Relaxed structures: Pm-3m PdCu3(110) on P63mc GaN(11-20)

3 cells of PdCu3(110) on 2 of GaN(11-20), with [1-10] along [0001]; the film is strained by +0.3% and +0.0% in the plane and +0.1% along its normal. The learned potential PET-MAD placed the film on the substrate, for up to three pairs of terminations. DFT then relaxed up to 6 Å on each side of the interface, with the rest of the substrate held and the rest of the film rigid, and the same atoms of each slab alone.

The interface (45 Cu, 48 Ga, 48 N and 15 Pd atoms), relaxed in r2SCAN+rVV10:
156
Lattice="5.1828 0 0 0 11.0241 0 0 0 44.8" pbc="T T F"
N 3.25 0.934 7.026
N 0.658 4.575 7.027
N 3.25 6.446 7.026
N 0.658 10.087 7.027
Ga 5.057 0.725 7.254
Ga 2.465 4.783 7.252
Ga 5.057 6.237 7.254
Ga 2.465 10.295 7.252
N 0.642 1.835 8.613
Ga 2.592 1.857 8.575
N 3.233 3.675 8.613
Ga 5.181 3.653 8.574
N 0.642 7.347 8.613
Ga 2.592 7.369 8.575
N 3.233 9.187 8.613
Ga 5.181 9.165 8.574
N 3.223 0.927 10.203
Ga 5.177 0.911 10.23
N 0.632 4.583 10.202
Ga 2.586 4.6 10.23
N 3.223 6.439 10.203
Ga 5.177 6.424 10.23
N 0.632 10.095 10.202
Ga 2.586 10.112 10.23
N 0.639 1.837 11.797
Ga 2.591 1.837 11.797
Ga 0 3.675 11.797
N 3.23 3.675 11.797
N 0.639 7.349 11.797
Ga 2.591 7.349 11.797
Ga 0 9.187 11.797
N 3.23 9.187 11.797
Ga 0 0.919 13.388
N 3.23 0.919 13.388
N 0.639 4.593 13.388
Ga 2.591 4.593 13.388
Ga 0 6.431 13.388
N 3.23 6.431 13.388
N 0.639 10.105 13.388
Ga 2.591 10.105 13.388
N 0.639 1.837 14.979
Ga 2.591 1.837 14.979
Ga 0 3.675 14.979
N 3.23 3.675 14.979
N 0.639 7.349 14.979
Ga 2.591 7.349 14.979
Ga 0 9.187 14.979
N 3.23 9.187 14.979
Ga 0 0.919 16.571
N 3.23 0.919 16.571
N 0.639 4.593 16.571
Ga 2.591 4.593 16.571
Ga 0 6.431 16.571
N 3.23 6.431 16.571
N 0.639 10.105 16.571
Ga 2.591 10.105 16.571
N 0.639 1.837 18.162
Ga 2.591 1.837 18.162
Ga 0 3.675 18.162
N 3.23 3.675 18.162
N 0.639 7.349 18.162
Ga 2.591 7.349 18.162
Ga 0 9.187 18.162
N 3.23 9.187 18.162
N 3.232 0.921 19.748
N 0.639 4.598 19.75
Ga 2.591 4.596 19.745
N 3.23 6.428 19.746
Ga 2.588 10.111 19.739
Ga 0 0.921 19.753
Ga 5.18 6.434 19.75
N 0.638 10.112 19.75
N 0.637 1.838 21.349
Ga 2.589 1.85 21.323
N 3.228 3.684 21.335
Ga 5.177 3.674 21.324
N 0.635 7.358 21.335
Ga 2.583 7.358 21.321
N 3.228 9.184 21.311
Ga 5.175 9.19 21.337
N 3.252 0.884 22.891
N 0.652 4.643 22.907
Ga 2.586 4.623 22.936
N 3.234 6.437 22.913
Ga 5.171 6.457 22.939
N 0.65 10.102 22.933
Ga 2.585 10.1 22.902
Ga 0.004 0.895 22.956
Ga 5.126 3.637 24.349
Ga 2.574 1.838 24.386
N 0.696 1.897 24.448
N 3.275 3.631 24.404
Ga 2.562 7.421 24.446
N 3.278 9.164 24.395
N 0.652 7.341 24.503
Ga 5.18 9.153 24.526
Cu 0.811 6.511 26.276
Pd 3.368 10.218 26.251
Cu 0.756 2.382 26.387
Pd 3.463 6.36 26.449
Pd 3.373 2.814 26.492
Cu 0.803 10.302 26.488
Cu 4.796 4.58 27.648
Cu 2.134 8.317 27.602
Cu 4.682 8.354 27.598
Cu 2.093 4.639 27.687
Cu 2.164 0.909 27.776
Cu 4.604 0.901 27.794
Pd 0.819 2.759 28.932
Pd 0.796 6.498 28.873
Cu 3.391 10.09 28.941
Cu 3.407 2.808 29.003
Cu 3.392 6.476 28.973
Pd 0.805 10.103 28.985
Cu 2.083 4.636 30.247
Cu 4.705 4.636 30.234
Cu 2.095 8.283 30.25
Cu 4.69 8.283 30.247
Cu 2.095 0.941 30.278
Cu 4.703 0.945 30.284
Cu 0.802 2.785 31.536
Pd 3.394 2.785 31.536
Cu 0.802 6.46 31.536
Pd 3.394 6.46 31.536
Cu 0.802 10.135 31.536
Pd 3.394 10.135 31.536
Cu 2.098 0.948 32.833
Cu 4.689 0.948 32.833
Cu 2.098 4.623 32.833
Cu 4.689 4.623 32.833
Cu 2.098 8.297 32.833
Cu 4.689 8.297 32.833
Pd 0.806 2.785 34.099
Cu 3.396 2.784 34.111
Pd 0.806 6.46 34.099
Cu 3.396 6.459 34.111
Pd 0.806 10.134 34.099
Cu 3.396 10.134 34.111
Cu 2.104 0.948 35.368
Cu 4.687 0.948 35.366
Cu 2.104 4.623 35.368
Cu 4.687 4.623 35.366
Cu 2.104 8.297 35.368
Cu 4.687 8.298 35.366
Cu 0.806 2.784 36.707
Pd 3.396 2.785 36.723
Cu 0.806 6.459 36.707
Pd 3.396 6.46 36.723
Cu 0.806 10.134 36.707
Pd 3.396 10.134 36.723
Cu 2.045 0.946 37.824
Cu 4.747 0.947 37.822
Cu 2.045 4.621 37.824
Cu 4.747 4.621 37.822
Cu 2.045 8.296 37.824
Cu 4.747 8.296 37.822

The strained slab of Pm-3m PdCu3(110) alone (45 Cu and 15 Pd atoms), relaxed in r2SCAN+rVV10:
60
Lattice="5.1828 0 0 0 11.0241 0 0 0 25.6" pbc="T T F"
Pd 3.384 2.805 7.088
Pd 3.385 6.479 7.088
Pd 3.384 10.155 7.088
Cu 0.792 2.804 7.176
Cu 0.794 6.479 7.175
Cu 0.793 10.155 7.175
Cu 2.096 0.968 8.341
Cu 4.673 0.968 8.342
Cu 2.096 4.642 8.341
Cu 4.673 4.642 8.342
Cu 2.096 8.317 8.34
Cu 4.674 8.317 8.341
Cu 3.386 2.805 9.626
Cu 3.385 6.48 9.626
Cu 3.385 10.154 9.626
Pd 0.794 2.805 9.663
Pd 0.794 6.48 9.662
Pd 0.794 10.155 9.662
Cu 2.092 0.968 10.936
Cu 4.678 0.968 10.936
Cu 2.092 4.643 10.936
Cu 4.679 4.643 10.936
Cu 2.091 8.317 10.936
Cu 4.678 8.317 10.936
Cu 0.793 2.805 12.21
Pd 3.385 2.805 12.21
Cu 0.793 6.48 12.21
Pd 3.385 6.48 12.21
Cu 0.793 10.155 12.21
Pd 3.385 10.155 12.21
Cu 2.089 0.968 13.507
Cu 4.68 0.968 13.507
Cu 2.089 4.643 13.507
Cu 4.68 4.643 13.507
Cu 2.089 8.318 13.507
Cu 4.68 8.318 13.507
Pd 0.796 2.805 14.774
Cu 3.387 2.804 14.785
Pd 0.796 6.48 14.774
Cu 3.387 6.479 14.785
Pd 0.796 10.154 14.774
Cu 3.387 10.154 14.785
Cu 2.095 0.968 16.043
Cu 4.678 0.968 16.041
Cu 2.095 4.643 16.043
Cu 4.678 4.643 16.041
Cu 2.095 8.318 16.043
Cu 4.678 8.318 16.041
Cu 0.796 2.805 17.382
Pd 3.387 2.805 17.398
Cu 0.796 6.479 17.382
Pd 3.387 6.48 17.398
Cu 0.796 10.154 17.382
Pd 3.387 10.154 17.398
Cu 2.036 0.966 18.498
Cu 4.737 0.967 18.496
Cu 2.036 4.641 18.498
Cu 4.737 4.641 18.496
Cu 2.036 8.316 18.498
Cu 4.737 8.316 18.496

The interface (45 Cu, 48 Ga, 48 N and 15 Pd atoms), relaxed in r2SCAN+rVV10:
156
Lattice="5.1828 0 0 0 11.0241 0 0 0 44.8" pbc="T T F"
N 3.25 0.934 7.05
N 3.25 6.446 7.05
N 0.658 4.575 7.05
N 0.658 10.087 7.05
Ga 5.057 0.725 7.278
Ga 2.465 4.783 7.276
Ga 5.057 6.237 7.278
Ga 2.465 10.295 7.276
N 0.642 1.835 8.637
Ga 2.592 1.857 8.598
N 3.233 3.675 8.637
Ga 5.181 3.653 8.598
N 0.642 7.347 8.637
Ga 2.592 7.369 8.598
N 3.233 9.187 8.637
Ga 5.181 9.165 8.598
N 3.223 0.927 10.226
N 0.632 4.583 10.226
N 3.223 6.439 10.226
N 0.632 10.095 10.226
Ga 5.177 0.911 10.254
Ga 2.586 4.6 10.254
Ga 5.177 6.424 10.254
Ga 2.586 10.112 10.254
N 0.639 1.837 11.821
Ga 2.591 1.837 11.821
Ga 0 3.675 11.821
N 3.23 3.675 11.821
N 0.639 7.349 11.821
Ga 2.591 7.349 11.821
Ga 0 9.187 11.821
N 3.23 9.187 11.821
Ga 0 0.919 13.412
N 3.23 0.919 13.412
N 0.639 4.593 13.412
Ga 2.591 4.593 13.412
Ga 0 6.431 13.412
N 3.23 6.431 13.412
N 0.639 10.105 13.412
Ga 2.591 10.105 13.412
N 0.639 1.837 15.003
Ga 2.591 1.837 15.003
Ga 0 3.675 15.003
N 3.23 3.675 15.003
N 0.639 7.349 15.003
Ga 2.591 7.349 15.003
Ga 0 9.187 15.003
N 3.23 9.187 15.003
Ga 0 0.919 16.595
N 3.23 0.919 16.595
N 0.639 4.593 16.595
Ga 2.591 4.593 16.595
Ga 0 6.431 16.595
N 3.23 6.431 16.595
N 0.639 10.105 16.595
Ga 2.591 10.105 16.595
N 0.639 1.837 18.186
Ga 2.591 1.837 18.186
Ga 0 3.675 18.186
N 3.23 3.675 18.186
N 0.639 7.349 18.186
Ga 2.591 7.349 18.186
Ga 0 9.187 18.186
N 3.23 9.187 18.186
Ga 0 0.922 19.779
N 3.23 0.922 19.779
N 0.639 4.595 19.769
Ga 2.591 4.591 19.775
N 3.229 6.424 19.773
Ga 5.179 6.431 19.766
N 0.639 10.114 19.769
Ga 2.589 10.109 19.765
Ga 5.176 3.666 21.339
N 0.637 7.362 21.341
N 3.23 9.175 21.337
Ga 5.177 9.193 21.349
N 0.635 1.834 21.38
Ga 2.587 1.845 21.364
N 3.228 3.679 21.369
Ga 2.584 7.346 21.357
N 3.246 0.876 22.935
N 0.656 4.643 22.904
Ga 5.17 6.452 22.928
N 0.652 10.113 22.943
Ga 2.589 10.09 22.925
Ga 0 0.91 22.997
Ga 2.59 4.601 22.983
N 3.233 6.426 22.96
Ga 5.138 3.683 24.365
Ga 2.557 1.776 24.467
N 0.682 1.91 24.504
N 3.272 3.573 24.453
N 0.667 7.34 24.467
Ga 2.582 7.42 24.518
Ga 0.002 9.126 24.495
N 3.278 9.189 24.451
Cu 3.441 10.203 26.129
Cu 0.806 6.39 26.167
Cu 0.785 2.724 26.383
Cu 3.465 2.948 26.362
Cu 3.58 6.386 26.434
Cu 0.824 10.242 26.422
Pd 2.179 8.283 27.439
Cu 4.737 0.945 27.542
Pd 2.219 0.981 27.484
Cu 4.783 4.626 27.549
Cu 4.772 8.365 27.491
Pd 2.12 4.682 27.56
Cu 0.887 2.789 28.838
Cu 3.469 2.823 28.828
Cu 0.835 6.519 28.774
Cu 3.472 10.139 28.763
Cu 0.915 10.152 28.843
Cu 3.445 6.503 28.856
Cu 2.175 0.968 30.094
Pd 4.768 0.965 30.108
Cu 2.167 4.649 30.117
Pd 4.758 4.657 30.11
Cu 2.168 8.33 30.08
Pd 4.759 8.332 30.1
Cu 0.873 2.813 31.381
Cu 3.464 2.813 31.381
Cu 0.873 6.488 31.381
Cu 3.464 6.488 31.381
Cu 0.873 10.162 31.381
Cu 3.464 10.162 31.381
Pd 2.168 0.976 32.678
Cu 4.76 0.976 32.678
Pd 2.168 4.65 32.678
Cu 4.76 4.65 32.678
Pd 2.168 8.325 32.678
Cu 4.76 8.325 32.678
Cu 0.874 2.814 33.946
Cu 3.466 2.813 33.942
Cu 0.874 6.488 33.946
Cu 3.466 6.487 33.942
Cu 0.874 10.163 33.946
Cu 3.466 10.162 33.942
Cu 2.167 0.974 35.238
Pd 4.759 0.976 35.219
Cu 2.167 4.648 35.238
Pd 4.759 4.651 35.219
Cu 2.167 8.323 35.238
Pd 4.759 8.325 35.219
Cu 0.878 2.812 36.539
Cu 3.462 2.813 36.541
Cu 0.878 6.487 36.539
Cu 3.462 6.488 36.541
Cu 0.878 10.162 36.539
Cu 3.462 10.163 36.541
Cu 4.762 0.975 37.712
Cu 4.762 4.649 37.712
Cu 4.762 8.324 37.712
Pd 2.171 0.976 37.78
Pd 2.171 4.651 37.78
Pd 2.171 8.325 37.78

The strained slab of Pm-3m PdCu3(110) alone (45 Cu and 15 Pd atoms), relaxed in r2SCAN+rVV10:
60
Lattice="5.1828 0 0 0 11.0241 0 0 0 25.6" pbc="T T F"
Cu 0.802 2.817 7.082
Cu 3.51 2.817 7.082
Cu 0.803 6.492 7.082
Cu 3.509 6.492 7.082
Cu 0.803 10.166 7.082
Cu 3.51 10.166 7.083
Pd 2.156 0.98 8.195
Cu 4.747 0.979 8.206
Pd 2.156 4.654 8.195
Cu 4.747 4.655 8.205
Pd 2.156 8.329 8.196
Cu 4.747 8.328 8.205
Cu 0.867 2.817 9.542
Cu 3.443 2.817 9.543
Cu 0.868 6.491 9.542
Cu 3.443 6.491 9.542
Cu 0.867 10.166 9.542
Cu 3.442 10.166 9.543
Cu 2.155 0.98 10.812
Pd 4.746 0.98 10.816
Cu 2.155 4.654 10.812
Pd 4.746 4.654 10.816
Cu 2.155 8.328 10.813
Pd 4.746 8.329 10.816
Cu 0.858 2.817 12.096
Cu 3.45 2.817 12.096
Cu 0.858 6.492 12.096
Cu 3.45 6.492 12.096
Cu 0.858 10.166 12.096
Cu 3.45 10.166 12.096
Pd 2.154 0.98 13.393
Cu 4.745 0.98 13.393
Pd 2.154 4.654 13.393
Cu 4.745 4.654 13.393
Pd 2.154 8.329 13.393
Cu 4.745 8.329 13.393
Cu 0.86 2.818 14.661
Cu 3.451 2.817 14.658
Cu 0.86 6.492 14.661
Cu 3.451 6.491 14.658
Cu 0.86 10.167 14.661
Cu 3.451 10.166 14.658
Pd 4.744 0.98 15.935
Pd 4.744 4.654 15.935
Pd 4.744 8.329 15.935
Cu 2.152 0.978 15.953
Cu 2.152 4.652 15.953
Cu 2.152 8.327 15.953
Cu 0.863 2.816 17.255
Cu 3.448 2.817 17.256
Cu 0.863 6.491 17.255
Cu 3.448 6.492 17.256
Cu 0.863 10.166 17.255
Cu 3.448 10.166 17.256
Cu 4.747 0.979 18.427
Cu 4.747 4.653 18.427
Cu 4.747 8.328 18.427
Pd 2.156 0.98 18.495
Pd 2.156 4.655 18.495
Pd 2.156 8.329 18.495
